Relaxed structures from a DFT study of one Pb atom on free-standing monolayer 1H-MoSe2 with one Se vacancy in the upper face

They can include metastable forms and reference structures, such as a clean host or a free molecule. Learned potentials proposed many of the starting structures, and made any amorphous part.

A slab (Mo27PbSe53), relaxed in r2SCAN+rVV10:
81
Lattice="14.8664 8.5831 0 -14.8664 8.5831 0 0 0 17" pbc="T T F"
Se -4.938 2.85 6.542
Se -1.639 2.859 6.501
Se 1.676 2.859 6.501
Se -9.888 5.708 6.539
Se -6.587 5.711 6.546
Se -3.288 5.712 6.543
Se 0.019 5.715 6.539
Se 3.325 5.711 6.543
Se 6.624 5.711 6.546
Se -14.848 8.572 6.47
Se -11.533 8.572 6.501
Se -8.238 8.573 6.544
Se -1.634 8.573 6.546
Se 1.672 8.573 6.546
Se 8.275 8.574 6.543
Se 11.571 8.572 6.501
Se -9.891 11.433 6.542
Se -6.589 11.431 6.546
Se -3.284 11.43 6.543
Se 0.019 11.431 6.542
Se 3.322 11.43 6.544
Se 6.627 11.431 6.546
Se -4.941 14.291 6.539
Se -1.638 14.284 6.501
Se 1.676 14.284 6.501
Se -4.937 8.571 6.552
Se 4.974 8.572 6.552
Mo -1.613 0.93 8.119
Mo -13.217 9.514 8.119
Mo 0.018 15.271 8.119
Mo -6.589 3.803 8.204
Mo -3.278 3.795 8.191
Mo 0.018 3.787 8.175
Mo 3.315 3.795 8.19
Mo -11.558 6.672 8.176
Mo -8.242 6.666 8.201
Mo -4.936 6.662 8.207
Mo -1.634 6.662 8.2
Mo 1.671 6.662 8.2
Mo 4.973 6.662 8.207
Mo 8.279 6.666 8.2
Mo -9.903 9.522 8.191
Mo -6.591 9.525 8.207
Mo -3.283 9.527 8.207
Mo 0.019 9.525 8.204
Mo 3.321 9.527 8.207
Mo 6.629 9.526 8.207
Mo 9.94 9.523 8.191
Mo -8.24 12.386 8.203
Mo -4.935 12.387 8.2
Mo -1.63 12.397 8.19
Mo 1.668 12.397 8.191
Mo 4.972 12.387 8.201
Mo -3.271 15.256 8.175
Se -1.604 2.804 9.832
Se 1.64 2.805 9.831
Se -9.907 5.719 9.846
Se 0.019 5.693 9.845
Se -11.598 8.568 9.832
Se 11.635 8.568 9.832
Se -4.922 14.302 9.845
Se -1.609 14.342 9.831
Se 1.646 14.342 9.832
Se -4.929 2.845 9.851
Se -6.592 5.71 9.862
Se -3.279 5.698 9.858
Se 3.316 5.698 9.857
Se 6.629 5.71 9.862
Se -8.254 8.573 9.858
Se -4.937 8.572 9.864
Se -1.631 8.569 9.862
Se 1.669 8.569 9.862
Se 4.974 8.571 9.864
Se 8.292 8.572 9.858
Se -9.901 11.428 9.851
Se -6.587 11.435 9.862
Se -3.277 11.444 9.857
Se 0.019 11.442 9.851
Se 3.315 11.444 9.858
Se 6.625 11.435 9.862
Pb -14.847 8.571 10.53

A slab (Mo27PbSe53), relaxed in r2SCAN+rVV10:
81
Lattice="14.8664 8.5831 0 -14.8664 8.5831 0 0 0 17" pbc="T T F"
Pb -0.002 15.252 5.818
Se -0.001 0.115 7.693
Se -11.485 8.604 7.721
Se 11.483 8.605 7.722
Se -1.778 14.238 7.703
Se 1.777 14.238 7.701
Se -4.972 2.877 7.839
Se -1.68 2.902 7.768
Se 1.678 2.903 7.767
Se 4.97 2.877 7.839
Se -9.853 5.719 7.818
Se -0.001 5.731 7.836
Se 9.852 5.719 7.818
Se -8.224 8.587 7.842
Se 8.222 8.587 7.843
Se -3.325 11.41 7.831
Se -0.001 11.401 7.794
Se 3.323 11.41 7.832
Se -6.586 5.723 7.858
Se -3.307 5.73 7.852
Se 3.305 5.731 7.852
Se 6.584 5.723 7.858
Se -4.952 8.575 7.867
Se -1.658 8.57 7.853
Se 1.656 8.57 7.853
Se 4.95 8.575 7.867
Se -6.611 11.44 7.854
Se 6.61 11.44 7.855
Mo 0.001 15.282 9.239
Mo -13.178 9.508 9.323
Mo 13.176 9.508 9.324
Mo -0.001 3.788 9.448
Mo -11.543 6.72 9.409
Mo 11.541 6.72 9.41
Mo -1.635 12.392 9.437
Mo 1.634 12.393 9.437
Mo -6.609 3.816 9.512
Mo -3.299 3.806 9.483
Mo 3.297 3.806 9.483
Mo 6.608 3.817 9.512
Mo -8.244 6.68 9.501
Mo -4.945 6.671 9.526
Mo -1.649 6.668 9.509
Mo 1.647 6.667 9.509
Mo 4.943 6.671 9.526
Mo 8.242 6.68 9.501
Mo -9.908 9.534 9.467
Mo -6.6 9.54 9.519
Mo -3.299 9.536 9.514
Mo -0.001 9.537 9.493
Mo 3.297 9.536 9.515
Mo 6.598 9.54 9.52
Mo 9.907 9.533 9.468
Mo -4.95 12.407 9.49
Mo 4.949 12.407 9.491
Se -1.581 14.423 11.001
Se 1.58 14.424 11.002
Se -1.609 2.744 11.079
Se 1.607 2.744 11.079
Se -0.001 5.671 11.144
Se -9.946 5.753 11.121
Se 9.944 5.753 11.122
Se -11.646 8.584 11.084
Se 11.645 8.583 11.085
Se -9.929 11.426 11.146
Se 9.927 11.426 11.146
Se -3.271 11.481 11.139
Se -0.001 11.484 11.123
Se 3.269 11.481 11.139
Se -6.608 5.721 11.176
Se -3.285 5.692 11.17
Se 3.283 5.691 11.169
Se 6.606 5.721 11.176
Se -8.278 8.589 11.158
Se -4.947 8.586 11.181
Se -1.641 8.582 11.167
Se 1.639 8.582 11.167
Se 4.945 8.586 11.182
Se 8.276 8.588 11.159
Se -6.594 11.457 11.167
Se 6.593 11.457 11.167

A slab (Mo27PbSe53), relaxed in r2SCAN+rVV10:
81
Lattice="14.8664 8.5831 0 -14.8664 8.5831 0 0 0 17" pbc="T T F"
Pb -0.742 15.595 5.636
Se -0.038 0.031 7.879
Se -1.69 2.898 7.942
Se 11.508 8.608 7.947
Se 1.67 14.282 7.939
Se -4.981 2.881 8.022
Se 1.66 2.855 7.976
Se 4.95 2.872 8.032
Se -9.901 5.725 8.018
Se -6.614 5.735 8.04
Se -3.321 5.741 8.029
Se -0.007 5.734 8.018
Se 3.295 5.724 8.039
Se 6.587 5.729 8.046
Se 9.882 5.734 8.017
Se -11.559 8.605 7.965
Se -8.264 8.596 8.035
Se -4.969 8.592 8.047
Se -1.663 8.589 8.037
Se 1.648 8.584 8.041
Se 8.23 8.594 8.033
Se -3.32 11.439 8.024
Se 0.005 11.432 8.016
Se 3.3 11.44 8.035
Se 6.595 11.448 8.042
Se -6.619 11.453 8.044
Se -1.674 14.311 7.977
Se 4.941 8.585 8.053
Mo -1.652 0.975 9.531
Mo 0.086 15.319 9.54
Mo -0.015 3.784 9.63
Mo -11.591 6.694 9.631
Mo 11.552 6.73 9.633
Mo -13.282 9.476 9.564
Mo -6.619 3.826 9.694
Mo -3.305 3.816 9.664
Mo 3.281 3.799 9.677
Mo 6.594 3.822 9.701
Mo -8.27 6.689 9.69
Mo -4.963 6.683 9.701
Mo -1.661 6.675 9.686
Mo 1.639 6.671 9.692
Mo 4.937 6.674 9.708
Mo 8.248 6.686 9.69
Mo -9.939 9.542 9.674
Mo -6.622 9.547 9.703
Mo -3.312 9.55 9.696
Mo -0.005 9.544 9.69
Mo 3.289 9.544 9.705
Mo 6.595 9.544 9.705
Mo 9.906 9.551 9.665
Mo -4.954 12.416 9.685
Mo -1.642 12.4 9.65
Mo 1.639 12.427 9.668
Mo 4.942 12.41 9.69
Se -1.58 14.415 11.229
Se -1.618 2.784 11.283
Se 1.58 2.75 11.278
Se -4.949 2.864 11.333
Se 4.925 2.854 11.345
Se -3.302 5.707 11.345
Se -0.012 5.678 11.321
Se -9.951 5.753 11.324
Se 9.938 5.758 11.325
Se -11.681 8.582 11.288
Se -8.296 8.595 11.35
Se -1.657 8.585 11.348
Se 8.273 8.595 11.347
Se 11.65 8.618 11.276
Se -3.286 11.48 11.337
Se -0.01 11.475 11.331
Se 3.277 11.475 11.345
Se 1.611 14.405 11.304
Se -6.622 5.732 11.355
Se 3.274 5.697 11.353
Se 6.602 5.729 11.359
Se -4.963 8.595 11.359
Se 1.634 8.581 11.355
Se 4.941 8.588 11.364
Se -6.607 11.463 11.353
Se 6.593 11.46 11.355

A slab (Mo27PbSe53), relaxed in r2SCAN+rVV10:
81
Lattice="14.8664 8.5831 0 -14.8664 8.5831 0 0 0 17" pbc="T T F"
Pb 0.675 15.616 5.636
Se 0.004 0.021 7.888
Se -1.669 2.905 7.937
Se 1.706 14.28 7.939
Se -4.956 2.877 8.019
Se 1.68 2.857 7.976
Se 4.972 2.874 8.038
Se -9.874 5.732 8.013
Se -6.589 5.737 8.038
Se -3.301 5.745 8.029
Se 0.011 5.739 8.015
Se 3.318 5.721 8.039
Se 6.613 5.725 8.05
Se 9.906 5.726 8.023
Se -11.543 8.621 7.968
Se -8.242 8.601 8.039
Se -1.649 8.591 8.037
Se 1.666 8.582 8.034
Se 4.969 8.576 8.048
Se 8.258 8.588 8.031
Se 11.541 8.596 7.956
Se -3.3 11.448 8.034
Se -0.001 11.43 8.01
Se 3.328 11.424 8.02
Se 6.62 11.446 8.035
Se -1.666 14.294 7.956
Se -4.948 8.598 8.053
Se -6.599 11.453 8.051
Mo -1.61 0.988 9.526
Mo 0.044 15.291 9.526
Mo 0.005 3.789 9.627
Mo -11.56 6.714 9.625
Mo 11.59 6.7 9.638
Mo -13.266 9.496 9.576
Mo 1.656 12.399 9.646
Mo -6.596 3.826 9.689
Mo -3.283 3.817 9.661
Mo 3.3 3.799 9.681
Mo 6.614 3.82 9.708
Mo -8.248 6.688 9.688
Mo -4.942 6.684 9.702
Mo -1.641 6.677 9.685
Mo 1.66 6.672 9.688
Mo 4.96 6.672 9.707
Mo 8.273 6.686 9.695
Mo -9.92 9.544 9.679
Mo -6.602 9.548 9.71
Mo 0.012 9.542 9.685
Mo 3.314 9.539 9.694
Mo 6.62 9.542 9.699
Mo 9.931 9.547 9.661
Mo -3.29 9.551 9.703
Mo -4.94 12.414 9.696
Mo -1.63 12.421 9.662
Mo 4.959 12.409 9.677
Se -1.596 2.787 11.283
Se 1.594 2.767 11.288
Se -4.926 2.861 11.329
Se -3.28 5.706 11.344
Se 0.008 5.682 11.319
Se -9.934 5.75 11.316
Se 9.959 5.757 11.332
Se -11.663 8.586 11.292
Se -1.633 8.585 11.35
Se 1.658 8.582 11.348
Se 8.298 8.598 11.346
Se 11.685 8.616 11.262
Se -3.269 11.48 11.346
Se 0.017 11.474 11.325
Se 3.295 11.47 11.332
Se 6.611 11.461 11.345
Se -1.563 14.411 11.264
Se 1.626 14.388 11.262
Se 4.944 2.855 11.351
Se -6.601 5.73 11.354
Se 3.295 5.7 11.352
Se 6.623 5.731 11.363
Se -8.276 8.591 11.353
Se -4.941 8.594 11.363
Se 4.965 8.589 11.359
Se -6.59 11.46 11.364
